Relaxed surfaces of MgMnB4 (Pbam)

Miller indices refer to the conventional cell with roughly a = 5.8 Å, b = 11.2 Å, c = 3.2 Å. A slab's termination, or an adsorbate's site, needn't be the most stable one. Unless it was free, the lattice is the bulk crystal's, which may come from another functional.

A (211) slab (80 B, 20 Mg and 20 Mn atoms), relaxed in r2SCAN:
120
Lattice="8.6551 0 0 2.3705 11.391 0 0 0 23.8939" pbc="T T F"
B 7.847 5.721 7.286
B 7.533 7.328 7.324
B 6.886 11.273 7.344
B 0.289 0.05 7.371
Mn 2.531 0.42 7.41
B 4.296 1.492 7.401
B 3.743 5.593 7.35
Mn 5.825 6.201 7.363
Mg 6.814 1.169 7.518
Mg 1.461 6.851 7.499
B 3.164 8.605 7.617
B 8.636 3.034 7.707
Mg 2.539 3.268 7.844
Mg 5.858 9.062 7.796
B 3.957 7.189 7.89
B 0.698 1.557 8.019
B 8.913 4.647 8.036
Mn 10.134 9.754 7.984
B 3.574 10.168 7.982
Mn 6.866 4.018 8.083
B 4.694 4.421 8.064
B 8.007 10.31 8.136
B 5.058 2.743 8.233
B 8.338 8.548 8.157
B 5.562 5.321 9.349
B 5.192 7.007 9.292
B 4.549 10.804 9.32
B 1.915 1.184 9.351
B 1.304 5.111 9.36
Mn 3.399 5.732 9.425
B 8.982 10.996 9.426
Mn 0.112 0.016 9.524
B 9.533 8.218 9.498
B 6.257 2.602 9.618
Mg 4.427 0.76 9.686
Mg 7.771 6.431 9.665
Mg 8.749 2.884 10.097
B 1.591 6.746 10.05
Mg 3.461 8.623 10.073
Mn 7.73 9.33 10.116
B 6.964 1.125 10.17
Mn 4.438 3.635 10.181
B 9.893 9.738 10.203
B 2.278 4.028 10.265
B 6.522 4.241 10.27
B 5.919 8.166 10.329
B 5.621 9.924 10.318
B 2.649 2.348 10.4
B 2.81 6.598 11.371
B 2.212 10.408 11.44
B 8.199 0.779 11.454
B 7.572 4.694 11.536
B 3.181 4.922 11.463
Mn 9.67 5.316 11.567
B 7.142 7.816 11.613
B 6.598 10.599 11.562
Mn 8.757 10.995 11.619
Mg 2.025 0.343 11.735
B 3.875 2.206 11.72
Mg 5.386 6.039 11.732
Mg 6.357 2.501 12.162
B 7.867 6.334 12.174
Mg 9.718 8.198 12.158
B 4.601 0.724 12.28
Mn 2.072 3.224 12.327
Mn 5.357 8.936 12.275
B 7.515 9.332 12.331
B 8.562 3.618 12.43
B 4.171 3.846 12.357
B 3.544 7.761 12.44
B 8.933 1.942 12.522
B 3.247 9.524 12.454
B 9.094 6.192 13.493
B 5.824 0.374 13.565
B 5.22 4.299 13.624
B 9.464 4.512 13.628
B 8.493 10.007 13.576
Mn 7.304 4.905 13.712
B 4.778 7.415 13.723
B 4.22 10.193 13.69
B 1.497 1.795 13.843
Mg 2.994 5.656 13.796
Mn 6.383 10.601 13.778
Mg 10.652 11.308 13.82
Mg 3.971 2.109 14.229
Mg 7.316 7.78 14.207
B 5.485 5.938 14.275
B 2.21 0.322 14.396
Mn 2.975 8.524 14.37
Mn 8.344 2.808 14.469
B 6.181 3.22 14.545
B 1.784 3.429 14.534
B 9.828 7.356 14.542
B 5.131 8.935 14.467
B 6.55 1.534 14.601
B 9.564 9.127 14.573
B 6.685 5.797 15.661
B 5.775 11.383 15.737
B 7.048 4.119 15.83
Mn 4.876 4.522 15.811
B 6.106 9.622 15.758
B 2.829 3.893 15.857
B 2.39 6.983 15.875
B 10.54 9.763 15.912
Mn 3.979 10.177 15.91
B 7.786 1.352 16.003
Mg 9.203 5.273 16.049
Mg 8.256 10.869 16.098
B 3.107 5.506 16.186
B 10.949 11.327 16.277
Mg 1.627 1.689 16.394
Mg 4.928 7.371 16.376
Mn 5.918 2.339 16.531
B 8 2.947 16.543
B 7.446 7.049 16.493
Mn 9.211 8.12 16.484
B 2.798 8.49 16.523
B 7.227 8.658 16.549
B 4.21 1.212 16.569
B 3.896 2.819 16.607

A (041) slab (80 B, 20 Mg and 20 Mn atoms), relaxed in r2SCAN:
120
Lattice="5.8203 0 0 0 17.0074 0 0 0 23.8355" pbc="T T F"
B 4.235 3.837 7.323
B 3.578 8.166 7.325
B 4.495 12.341 7.323
B 5.152 16.67 7.325
Mn 5.073 1.939 7.364
B 0.049 3.847 7.353
Mn 3.658 10.442 7.364
B 2.861 12.35 7.353
Mg 5.096 6.235 7.467
Mg 3.634 14.739 7.467
B 0.748 8.246 7.651
B 2.162 16.75 7.651
Mg 2.156 2.458 7.8
Mg 0.754 10.962 7.8
B 3.7 0.268 7.902
B 5.031 8.772 7.902
B 0.682 0.404 8.002
Mn 2.137 6.763 7.997
B 2.229 8.907 8.002
Mn 0.774 15.266 7.997
B 3.03 4.744 8.092
B 5.701 13.248 8.092
B 1.226 4.783 8.154
B 1.684 13.287 8.154
B 4.121 1.421 9.25
B 0.127 1.458 9.332
B 4.61 9.925 9.25
B 2.784 9.962 9.332
B 3.575 5.798 9.383
B 5.156 14.301 9.383
B 0.774 5.929 9.531
Mn 3.676 7.99 9.487
B 2.136 14.433 9.531
Mn 5.055 16.493 9.487
Mg 5.117 3.841 9.641
Mg 3.613 12.345 9.641
Mg 2.169 0 10.073
Mn 2.142 4.311 10.104
B 5.039 6.358 10.069
Mg 0.741 8.503 10.073
Mn 0.768 12.815 10.104
B 3.691 14.862 10.069
B 2.232 6.515 10.22
B 0.678 15.019 10.22
B 3.032 2.311 10.26
B 1.221 2.361 10.342
B 5.698 10.815 10.26
B 1.689 10.865 10.342
B 4.615 7.515 11.358
B 2.79 7.584 11.448
B 4.116 16.018 11.358
B 0.12 16.088 11.448
B 3.583 3.374 11.505
B 5.147 11.877 11.505
B 0.781 3.514 11.646
Mn 3.676 5.568 11.581
B 2.129 12.017 11.646
Mn 5.054 14.072 11.581
Mg 5.095 1.409 11.687
Mg 3.636 9.913 11.687
Mg 0.726 6.066 12.149
Mg 2.184 14.569 12.149
B 5.039 3.961 12.19
B 3.691 12.465 12.19
Mn 2.144 1.907 12.254
B 2.237 4.101 12.331
Mn 0.766 10.41 12.254
B 0.673 12.605 12.331
B 5.7 8.394 12.388
B 3.03 16.898 12.388
B 1.705 8.464 12.478
B 1.206 16.967 12.478
B 4.599 5.113 13.493
B 4.131 13.617 13.493
B 3.588 0.959 13.615
B 2.788 5.164 13.575
B 5.143 9.463 13.615
B 0.122 13.668 13.575
Mn 3.678 3.163 13.732
Mn 5.052 11.667 13.732
B 0.781 1.116 13.767
Mg 3.651 7.475 13.763
B 2.129 9.62 13.767
Mg 5.08 15.979 13.763
Mg 0.703 3.634 14.195
Mg 2.207 12.137 14.195
B 5.046 1.545 14.304
Mn 0.765 7.989 14.349
B 3.685 10.049 14.304
Mn 2.145 16.492 14.349
B 2.245 1.677 14.453
B 5.694 6.017 14.504
B 0.665 10.181 14.453
B 3.037 14.52 14.504
B 1.699 6.053 14.586
B 1.211 14.557 14.586
B 2.791 2.73 15.744
B 4.595 2.692 15.682
B 0.119 11.234 15.744
B 4.136 11.195 15.682
Mn 3.684 0.712 15.839
B 5.138 7.071 15.834
Mn 5.047 9.216 15.839
B 3.592 15.575 15.834
B 2.12 7.207 15.934
B 0.79 15.711 15.934
Mg 3.664 5.017 16.035
Mg 5.067 13.521 16.035
B 3.658 7.733 16.185
B 5.072 16.236 16.185
Mg 0.724 1.24 16.369
Mg 2.186 9.743 16.369
B 1.585 3.638 16.513
B 5.772 3.628 16.482
Mn 0.748 5.536 16.472
B 0.668 7.812 16.511
B 1.325 12.141 16.513
B 2.959 12.132 16.482
Mn 2.163 14.04 16.472
B 2.242 16.316 16.511

A (101) slab (64 B, 16 Mg and 16 Mn atoms), relaxed in r2SCAN:
96
Lattice="6.6434 0 0 0 11.1855 0 0 0 25.4263" pbc="T T F"
B 5.992 7.706 7.333
Mn 3.038 0.88 7.369
B 6.366 6.106 7.507
B 1.283 10.266 7.505
Mg 3.137 3.947 7.575
B 0.411 8.914 7.616
B 0.754 3.606 8.118
B 1.065 5.249 8.052
B 1.086 0.574 8.234
Mn 4.501 6.599 8.153
Mg 4.533 9.384 8.172
B 1.621 2.201 8.419
B 1.882 8.998 8.604
Mg 5.8 1.825 8.825
B 2.464 5.972 8.808
Mn 5.808 4.633 8.88
B 2.353 10.598 8.85
B 2.863 7.681 9.057
B 3.297 2.062 9.245
B 3.687 0.329 9.433
Mg 0.443 7.267 9.535
Mn 0.313 10.248 9.54
B 3.748 5.058 9.55
B 4.241 3.411 9.812
B 4.424 7.77 9.995
Mn 1.712 0.965 10.247
B 4.914 6.144 10.242
Mg 1.667 3.901 10.309
B 5.011 10.854 10.259
B 5.384 9.115 10.507
B 5.819 3.512 10.732
B 6.193 5.248 10.936
Mn 2.862 6.553 10.918
B 6.291 0.562 10.978
Mg 2.916 9.483 10.963
B 0.146 2.177 11.268
B 0.331 9.008 11.355
Mg 4.2 1.695 11.639
B 0.825 10.635 11.613
Mn 4.231 4.622 11.665
B 0.914 5.928 11.694
B 1.293 7.665 11.896
B 1.737 2.071 12.122
B 2.108 0.347 12.329
Mg 5.477 7.288 12.348
Mn 5.411 10.242 12.337
B 2.197 5.04 12.395
B 2.693 3.414 12.663
B 2.878 7.768 12.758
B 3.373 6.142 13.025
Mn 0.159 0.94 13.084
Mg 0.094 3.894 13.073
B 3.462 10.835 13.091
B 3.834 9.111 13.299
B 4.278 3.517 13.524
B 4.657 5.254 13.727
B 4.745 0.547 13.807
Mn 1.339 6.56 13.756
Mg 1.37 9.487 13.782
B 5.239 2.174 14.065
B 5.425 9.005 14.153
B 5.923 10.62 14.443
Mg 2.654 1.699 14.458
Mn 2.708 4.629 14.503
B 6.021 5.934 14.484
B 6.395 7.67 14.688
B 0.186 2.067 14.914
Mg 3.904 7.281 15.112
B 0.559 0.328 15.161
B 0.657 5.038 15.179
Mn 3.859 10.217 15.174
B 1.147 3.412 15.426
B 1.329 7.77 15.609
Mn 5.258 0.934 15.881
Mg 5.127 3.915 15.885
B 1.823 6.124 15.87
B 1.884 10.853 15.987
B 2.274 9.12 16.176
B 2.707 3.501 16.364
Mn 6.406 6.549 16.541
B 3.217 0.584 16.57
B 3.107 5.21 16.613
Mg 6.414 9.357 16.596
B 3.688 2.184 16.817
B 3.949 8.981 17.001
Mg 1.037 1.798 17.249
B 4.484 10.608 17.187
Mn 1.069 4.583 17.268
B 4.816 7.576 17.302
B 4.505 5.933 17.369
B 5.159 2.268 17.805
Mg 2.433 7.235 17.846
B 4.287 0.917 17.916
B 5.848 5.076 17.913
B 6.222 3.475 18.088
Mn 2.533 10.302 18.052

A (111) slab (64 B, 16 Mg and 16 Mn atoms, net moment 1.4 μB), relaxed in r2SCAN with the first 37 atoms held:
96
Lattice="6.6434 0 0 1.5442 11.5321 0 0 0 25.6053" pbc="T T F"
B 6.194 3.821 10.722
B 3.645 10.246 10.887
Mn 2.877 5.085 11.041
B 1.712 0.447 11.101
B 5.398 7.671 11.236
Mn 4.233 3.033 11.296
B 5.009 9.405 11.45
B 0.916 4.297 11.615
Mg 2.922 7.927 11.78
Mn 1.684 10.669 11.765
B 2.676 1.621 11.942
B 2.194 3.262 12.081
B 6.984 7.358 12.057
B 1.304 5.927 12.245
B 6.288 10.097 12.349
Mg 6.738 1.991 12.455
Mg 5.472 5.444 12.603
B 7.466 8.87 12.71
B 4.262 1.509 12.814
B 5.225 0.077 13.002
B 3.372 4.173 12.978
B 2.89 5.815 13.116
Mn 5.426 8.298 13.294
Mg 4.188 11.041 13.279
B 4.65 3.139 13.444
B 2.101 9.563 13.609
Mn 1.333 4.402 13.763
B 1.712 11.297 13.823
Mn 2.689 2.35 14.018
B 3.854 6.988 13.957
B 3.465 8.722 14.172
B 6.015 3.614 14.337
Mg 1.378 7.244 14.501
Mn 6.783 9.987 14.487
B 1.132 0.938 14.664
B 0.65 2.579 14.802
B 5.44 6.675 14.779
Mg 1.736 6.716 7.342
B 6.367 5.482 7.568
B 5.999 7.065 7.831
Mn 1.903 9.684 7.804
Mg 5.654 0.815 7.986
B 0.98 4.569 8.115
Mn 4.456 5.816 8.312
B 5.153 10.958 8.33
B 6.942 8.327 8.442
B 3.295 1.015 8.572
Mn 5.814 3.745 8.572
B 6.539 10.053 8.626
B 2.445 4.975 8.846
Mg 4.511 8.648 8.945
Mn 3.291 11.332 9.057
B 4.22 2.298 9.193
B 3.75 3.957 9.286
B 1.9 8.044 9.33
Mg 1.682 2.636 9.492
B 2.846 6.624 9.53
B 7.852 10.78 9.606
Mg 7.011 6.135 9.961
B 2.378 9.555 9.975
B 5.841 2.195 10.094
B 0.142 0.76 10.291
B 4.902 4.859 10.251
B 4.423 6.511 10.404
Mn 6.966 8.979 10.545
Mg 4.236 0.212 10.647
B 6.394 5.254 14.955
B 4.74 9.398 15.088
Mg 5.174 1.296 15.153
Mg 3.83 4.783 15.365
B 2.719 0.814 15.529
B 5.935 8.189 15.466
B 5.228 10.919 15.725
B 1.813 3.49 15.76
B 1.329 5.148 15.864
Mn 3.885 7.557 16.01
Mg 2.563 10.257 16.006
B 3.089 2.438 16.217
B 7.208 8.887 16.434
Mn 6.395 3.703 16.478
B 2.208 6.404 16.601
B 6.791 10.629 16.626
Mn 1.104 1.656 16.724
B 1.927 8.009 17.035
B 4.504 2.914 17.103
Mg 6.507 6.55 17.262
Mn 5.196 9.284 17.293
B 6.233 0.314 17.352
B 5.813 1.928 17.439
B 4.782 4.49 17.529
B 4.194 5.968 17.611
Mg 3.614 0.665 17.834
B 1.237 0.112 17.971
B 3.264 8.627 18.031
B 4.409 7.458 18.132
B 3.356 10.22 18.274
